Relaxed structures from a DFT study of P at the coincidence interface of Rh(111) with O-terminated α-quartz SiO2(0001)

They can include metastable forms and reference structures, such as a clean host or a free molecule. Learned potentials proposed many of the starting structures, and made any amorphous part.

A slab (O48PRh91Si20), relaxed in r2SCAN with the first 25 atoms held:
160
Lattice="9.4058 2.3273 0 -6.7184 6.982 0 0 0 39.36" pbc="T T F"
Si 6.759 2.801 15.211
Si -1.368 5.138 15.159
Si 3.538 5.823 15.162
Si 2.086 1.313 15.308
O 3.373 4.377 15.846
O -1.417 3.805 16.044
O 6.399 4.162 15.973
O -1.533 6.417 16.189
O -4.511 6.906 16.183
O 1.36 2.375 16.344
O -0.164 8.589 16.314
O 3.611 6.901 16.414
Rh -2.983 6.443 17.659
Rh 3.714 4.147 17.835
Rh -0.254 1.803 17.93
Rh 5.121 1.808 17.916
Rh 1.062 4.144 17.946
Rh 6.403 4.155 17.924
Rh -0.327 6.392 17.92
Rh 5.032 6.444 17.935
Rh -5.687 6.505 17.917
Rh 1.053 8.769 17.938
Rh 2.431 1.874 18.037
Rh -1.655 4.065 17.965
Rh 2.333 6.461 17.959
O -1.009 1.523 6.526
O 3.761 2.566 6.521
O -4.145 4.895 6.541
O 0.379 6.11 6.501
O 3.197 3.738 7.468
O -4.7 6.044 7.519
O -0.065 7.271 7.526
O -1.519 2.645 7.562
Si 0.859 6.036 8.044
Si -0.592 1.414 8.087
Si 4.125 2.56 8.099
Si -3.801 4.83 8.121
O 2.369 6.276 8.491
O 0.895 1.686 8.587
O 5.583 2.909 8.637
O -2.351 5.138 8.699
O 3.455 1.509 9.122
O 8.155 2.642 9.066
O 0.23 5.002 9.107
O 4.898 6.104 9.117
Si 1.969 1.363 9.743
Si 6.69 2.545 9.749
Si 3.395 5.96 9.691
Si -1.219 4.814 9.793
O 3.217 4.478 10.316
O -4.936 6.85 10.319
O -0.27 8.047 10.334
O -1.294 3.297 10.352
O 3.125 7.01 10.892
O 1.786 2.401 10.975
O 6.607 3.579 10.987
O -1.405 5.822 11.044
Si -5.678 6.042 11.511
Si -2.097 2.58 11.569
Si 2.479 3.737 11.56
Si -0.884 7.244 11.599
O -3.243 3.576 12.083
O 1.358 4.684 12.221
O 2.532 9.227 12.166
O -2.123 8.008 12.302
O 3.556 3.381 12.708
O -4.618 5.713 12.672
O 0.303 7.035 12.678
O -1.086 2.246 12.792
Si -3.703 4.544 13.283
Si -0.312 0.957 13.398
Si 4.353 2.175 13.425
Si 1.047 5.783 13.368
O 5.796 2.666 13.923
O 1.147 1.295 13.987
O -2.453 5.268 13.987
O 2.384 6.27 14.119
O 4.922 5.984 14.359
O 0.096 5.159 14.495
O 8.267 2.674 14.642
O 3.553 1.64 14.727
Rh 5.074 3.372 20.046
Rh 7.771 3.382 20.046
Rh 1.03 5.69 20.043
Rh 1.055 1.027 20.12
Rh 3.757 1.04 20.056
Rh -3.014 3.373 20.059
Rh -0.313 3.373 20.119
Rh 2.402 3.377 20.122
Rh -4.314 5.701 20.07
Rh -1.671 5.695 20.061
Rh 3.726 5.689 20.122
Rh -0.296 8.009 20.128
Rh 2.403 8.038 20.06
Rh -1.641 2.573 22.28
Rh 1.046 2.575 22.293
Rh 3.738 2.572 22.262
Rh 6.424 2.574 22.286
Rh 9.104 2.569 22.259
Rh -2.987 4.916 22.252
Rh -0.306 4.898 22.293
Rh 2.39 4.908 22.282
Rh 5.078 4.899 22.266
Rh -4.326 7.227 22.268
Rh -1.63 7.231 22.294
Rh 1.042 7.223 22.274
Rh 3.732 7.226 22.297
Rh -0.293 1.797 24.467
Rh 2.397 1.793 24.481
Rh 5.075 1.796 24.486
Rh -1.649 4.131 24.478
Rh 1.043 4.131 24.473
Rh 3.736 4.12 24.467
Rh 6.418 4.126 24.468
Rh -5.67 6.452 24.474
Rh -2.986 6.453 24.473
Rh -0.297 6.456 24.485
Rh 2.394 6.458 24.476
Rh 5.077 6.453 24.473
Rh 1.045 8.781 24.476
Rh 1.052 1.026 26.68
Rh 3.737 1.022 26.687
Rh -2.986 3.343 26.667
Rh -0.292 3.343 26.681
Rh 2.378 3.364 26.659
Rh 5.073 3.351 26.674
Rh 7.776 3.358 26.656
Rh -4.329 5.676 26.681
Rh -1.637 5.666 26.672
Rh 1.045 5.685 26.675
Rh 3.733 5.676 26.686
Rh -0.299 8.009 26.701
Rh 2.389 8.013 26.68
Rh -1.632 2.584 28.846
Rh 2.387 4.91 28.846
Rh 5.078 4.912 28.848
Rh 1.063 2.571 28.862
Rh 3.728 2.551 28.882
Rh 6.427 2.558 28.877
Rh 9.095 2.582 28.855
Rh -2.979 4.893 28.853
Rh -0.292 4.899 28.853
Rh -4.329 7.225 28.865
Rh -1.644 7.204 28.887
Rh 1.044 7.23 28.863
Rh 3.734 7.23 28.86
P 5.091 2.451 30.759
Rh -0.282 1.802 31.009
Rh 1.052 4.122 31.008
Rh -1.619 4.169 31.009
Rh -3.078 6.39 31.025
Rh -0.219 6.396 31.034
Rh -5.708 6.455 31.019
Rh 2.382 6.49 31.017
Rh 5.069 6.467 31.023
Rh 2.389 1.758 31.063
Rh 3.678 4.191 31.065
Rh 6.493 4.209 31.063
Rh 1.034 8.762 31.064
Rh -1.66 8.014 32.309

A slab (O48PRh92Si20), relaxed in r2SCAN with the first 25 atoms held:
161
Lattice="9.4058 2.3273 0 -6.7184 6.982 0 0 0 39.36" pbc="T T F"
Si 6.759 2.801 15.211
Si -1.368 5.138 15.159
Si 3.538 5.823 15.162
Si 2.086 1.313 15.308
O 3.373 4.377 15.846
O -1.417 3.805 16.044
O 6.399 4.162 15.973
O -1.533 6.417 16.189
O -4.511 6.906 16.183
O 1.36 2.375 16.344
O -0.164 8.589 16.314
O 3.611 6.901 16.414
Rh -2.983 6.443 17.659
Rh 3.714 4.147 17.835
Rh -0.254 1.803 17.93
Rh 5.121 1.808 17.916
Rh 1.062 4.144 17.946
Rh 6.403 4.155 17.924
Rh -0.327 6.392 17.92
Rh 5.032 6.444 17.935
Rh -5.687 6.505 17.917
Rh 1.053 8.769 17.938
Rh 2.431 1.874 18.037
Rh -1.655 4.065 17.965
Rh 2.333 6.461 17.959
O -1.007 1.522 6.525
O 3.759 2.568 6.522
O -4.148 4.896 6.54
O 0.38 6.108 6.5
O 3.198 3.74 7.47
O -4.702 6.044 7.519
O -0.065 7.269 7.523
O -1.517 2.644 7.56
Si 0.859 6.036 8.043
Si -0.591 1.414 8.086
Si 4.126 2.56 8.099
Si -3.802 4.829 8.119
O 2.368 6.277 8.491
O 0.896 1.686 8.586
O 5.585 2.907 8.636
O -2.351 5.136 8.695
O 3.456 1.51 9.123
O 8.156 2.642 9.066
O 0.23 5.002 9.106
O 4.897 6.104 9.116
Si 1.97 1.363 9.743
Si 6.691 2.545 9.748
Si 3.394 5.959 9.691
Si -1.22 4.814 9.791
O 3.217 4.478 10.315
O -4.935 6.85 10.319
O -0.268 8.047 10.334
O -1.295 3.298 10.352
O 3.126 7.009 10.893
O 1.786 2.4 10.976
O 6.607 3.58 10.986
O -1.406 5.822 11.042
Si -5.677 6.042 11.511
Si -2.098 2.58 11.568
Si 2.478 3.737 11.56
Si -0.884 7.244 11.598
O -3.243 3.576 12.082
O 1.358 4.684 12.22
O 2.532 9.227 12.166
O -2.122 8.009 12.3
O 3.555 3.381 12.709
O -4.617 5.714 12.672
O 0.301 7.034 12.678
O -1.087 2.245 12.791
Si -3.703 4.544 13.283
Si -0.312 0.957 13.398
Si 4.353 2.175 13.425
Si 1.047 5.782 13.368
O 5.796 2.666 13.923
O 1.147 1.295 13.987
O -2.452 5.268 13.986
O 2.384 6.27 14.119
O 4.922 5.985 14.36
O 0.097 5.159 14.496
O 8.267 2.674 14.641
O 3.553 1.639 14.726
Rh 5.075 3.373 20.045
Rh 7.77 3.384 20.047
Rh 1.029 5.691 20.043
Rh 1.056 1.028 20.118
Rh 3.757 1.04 20.056
Rh -3.016 3.376 20.058
Rh -0.315 3.375 20.116
Rh 2.403 3.379 20.121
Rh -4.314 5.702 20.073
Rh -1.673 5.696 20.062
Rh 3.726 5.689 20.122
Rh -0.294 8.009 20.129
Rh 2.404 8.038 20.059
Rh -1.639 2.572 22.276
Rh 1.048 2.58 22.286
Rh 3.738 2.574 22.259
Rh 6.425 2.575 22.282
Rh 9.107 2.57 22.253
Rh -2.989 4.916 22.255
Rh -0.308 4.9 22.291
Rh 2.388 4.911 22.284
Rh 5.077 4.902 22.266
Rh -4.329 7.229 22.273
Rh -1.631 7.23 22.296
Rh 1.042 7.225 22.28
Rh 3.733 7.227 22.298
Rh -0.296 1.804 24.467
Rh 2.399 1.804 24.477
Rh 5.081 1.8 24.48
Rh -1.649 4.126 24.471
Rh 1.043 4.131 24.48
Rh 3.735 4.124 24.466
Rh 6.418 4.132 24.468
Rh -2.985 6.449 24.477
Rh -0.297 6.45 24.487
Rh -5.67 6.456 24.471
Rh 2.39 6.454 24.482
Rh 5.076 6.45 24.479
Rh 1.044 8.784 24.47
Rh 1.038 1.019 26.648
Rh 3.719 1.035 26.662
Rh -0.3 3.346 26.687
Rh 7.763 3.337 26.658
Rh -2.982 3.354 26.679
Rh 2.387 3.36 26.681
Rh 5.074 3.357 26.675
Rh -4.325 5.68 26.686
Rh -1.64 5.681 26.679
Rh 1.052 5.688 26.691
Rh 3.736 5.684 26.698
Rh -0.294 8.012 26.694
Rh 2.405 8.014 26.663
Rh 1.05 2.569 28.836
Rh 9.115 2.579 28.843
Rh -0.295 4.901 28.846
Rh -1.665 7.24 28.819
Rh -1.636 2.585 28.858
Rh 3.729 2.585 28.854
Rh 6.421 2.584 28.858
Rh -2.976 4.904 28.875
Rh 2.38 4.915 28.882
Rh 5.075 4.914 28.864
Rh -4.326 7.228 28.867
Rh 1.05 7.231 28.87
Rh 3.723 7.23 28.878
Rh -0.291 1.809 30.992
Rh 2.395 1.8 31.007
Rh 5.071 1.831 31.007
Rh 3.764 4.127 31.016
Rh 6.432 4.143 31.007
Rh -5.671 6.461 31.01
Rh 5.061 6.464 31.028
Rh -0.316 6.551 30.998
Rh 1.06 8.826 31.003
Rh -1.659 4.089 31.064
Rh 1.087 4.088 31.092
Rh -2.967 6.466 31.057
Rh 2.382 6.476 31.176
P 0.8 5.593 32.729
Rh -1.417 5.567 33.075

A slab (O48PRh92Si20, net moment 4.5 μB), relaxed in r2SCAN with the first 25 atoms held:
161
Lattice="9.4058 2.3273 0 -6.7184 6.982 0 0 0 39.36" pbc="T T F"
Si 6.759 2.801 15.211
Si -1.368 5.138 15.159
Si 3.538 5.823 15.162
Si 2.086 1.313 15.308
O 3.373 4.377 15.846
O -1.417 3.805 16.044
O 6.399 4.162 15.973
O -1.533 6.417 16.189
O -4.511 6.906 16.183
O 1.36 2.375 16.344
O -0.164 8.589 16.314
O 3.611 6.901 16.414
Rh -2.983 6.443 17.659
Rh 3.714 4.147 17.835
Rh -0.254 1.803 17.93
Rh 5.121 1.808 17.916
Rh 1.062 4.144 17.946
Rh 6.403 4.155 17.924
Rh -0.327 6.392 17.92
Rh 5.032 6.444 17.935
Rh -5.687 6.505 17.917
Rh 1.053 8.769 17.938
Rh 2.431 1.874 18.037
Rh -1.655 4.065 17.965
Rh 2.333 6.461 17.959
O -1.011 1.528 6.526
O 3.759 2.57 6.521
O -4.142 4.891 6.538
O 0.379 6.107 6.499
O 3.198 3.741 7.469
O -4.699 6.041 7.513
O -0.065 7.269 7.522
O -1.52 2.648 7.564
Si 0.858 6.035 8.042
Si -0.593 1.416 8.086
Si 4.125 2.561 8.098
Si -3.8 4.828 8.118
O 2.368 6.277 8.49
O 0.896 1.685 8.585
O 5.584 2.908 8.635
O -2.352 5.138 8.698
O 3.455 1.51 9.121
O 8.155 2.642 9.065
O 0.23 5.002 9.106
O 4.897 6.104 9.114
Si 1.969 1.363 9.741
Si 6.69 2.545 9.747
Si 3.395 5.96 9.69
Si -1.219 4.814 9.792
O 3.217 4.478 10.315
O -4.935 6.851 10.318
O -0.269 8.047 10.334
O -1.295 3.298 10.352
O 3.127 7.01 10.892
O 1.785 2.401 10.974
O 6.606 3.58 10.986
O -1.405 5.822 11.044
Si -5.677 6.042 11.51
Si -2.098 2.58 11.568
Si 2.478 3.737 11.559
Si -0.883 7.244 11.598
O -3.243 3.576 12.082
O 1.358 4.684 12.22
O 2.533 9.228 12.165
O -2.122 8.009 12.3
O 3.555 3.381 12.707
O -4.617 5.714 12.671
O 0.303 7.035 12.677
O -1.087 2.245 12.791
Si -3.703 4.544 13.283
Si -0.312 0.957 13.398
Si 4.353 2.175 13.425
Si 1.047 5.783 13.367
O 5.796 2.666 13.923
O 1.147 1.295 13.987
O -2.453 5.267 13.987
O 2.384 6.27 14.118
O 4.922 5.984 14.359
O 0.096 5.159 14.495
O 8.266 2.673 14.641
O 3.553 1.639 14.726
Rh 5.074 3.374 20.044
Rh 7.77 3.383 20.047
Rh 1.03 5.693 20.044
Rh 1.056 1.028 20.119
Rh 3.757 1.041 20.054
Rh -3.014 3.374 20.057
Rh -0.313 3.375 20.117
Rh 2.402 3.38 20.122
Rh -4.314 5.702 20.071
Rh -1.671 5.696 20.062
Rh 3.727 5.691 20.122
Rh -0.296 8.01 20.129
Rh 2.404 8.039 20.058
Rh -1.64 2.575 22.275
Rh 1.047 2.58 22.289
Rh 3.738 2.575 22.259
Rh 6.426 2.578 22.286
Rh 9.105 2.572 22.256
Rh -2.987 4.918 22.254
Rh -0.308 4.902 22.293
Rh 2.387 4.91 22.282
Rh 5.078 4.903 22.266
Rh -4.326 7.23 22.269
Rh -1.628 7.234 22.296
Rh 1.041 7.225 22.278
Rh 3.732 7.229 22.295
Rh -0.297 1.803 24.47
Rh 2.397 1.8 24.476
Rh 5.076 1.805 24.48
Rh -1.652 4.13 24.473
Rh 1.044 4.131 24.477
Rh 3.736 4.125 24.465
Rh 6.418 4.132 24.468
Rh -5.67 6.457 24.47
Rh -2.986 6.457 24.473
Rh -0.299 6.457 24.491
Rh 2.396 6.458 24.475
Rh 5.077 6.456 24.473
Rh 1.046 8.788 24.476
Rh 1.041 1.035 26.668
Rh 3.731 1.022 26.673
Rh -2.98 3.356 26.666
Rh -0.29 3.354 26.676
Rh 2.385 3.363 26.67
Rh 5.075 3.352 26.676
Rh 7.767 3.361 26.675
Rh -4.331 5.681 26.682
Rh -1.634 5.683 26.681
Rh 1.044 5.69 26.674
Rh 3.732 5.685 26.684
Rh -0.291 8.014 26.695
Rh 2.39 8.023 26.662
Rh 9.101 2.584 28.85
Rh 2.403 4.914 28.85
Rh 5.08 4.908 28.847
Rh -1.651 2.597 28.86
Rh 1.061 2.579 28.855
Rh 3.748 2.581 28.861
Rh 6.408 2.591 28.872
Rh -2.984 4.9 28.859
Rh -0.299 4.91 28.864
Rh -4.322 7.232 28.855
Rh -1.643 7.238 28.865
Rh 1.05 7.237 28.862
Rh 3.734 7.228 28.853
Rh -0.285 1.806 31.01
Rh 2.378 1.797 31.017
Rh 5.08 1.838 31.035
Rh 1.044 4.12 31.013
Rh -1.619 4.15 31.016
Rh -3.056 6.43 31.039
Rh -0.216 6.42 31.042
Rh -5.684 6.466 31.01
Rh 2.376 6.468 31.006
Rh 1.062 8.79 31.022
Rh 3.669 4.091 31.092
Rh 6.498 4.101 31.098
Rh 5.064 6.518 31.091
P 5.075 4.9 32.625
Rh -1.63 7.193 32.894
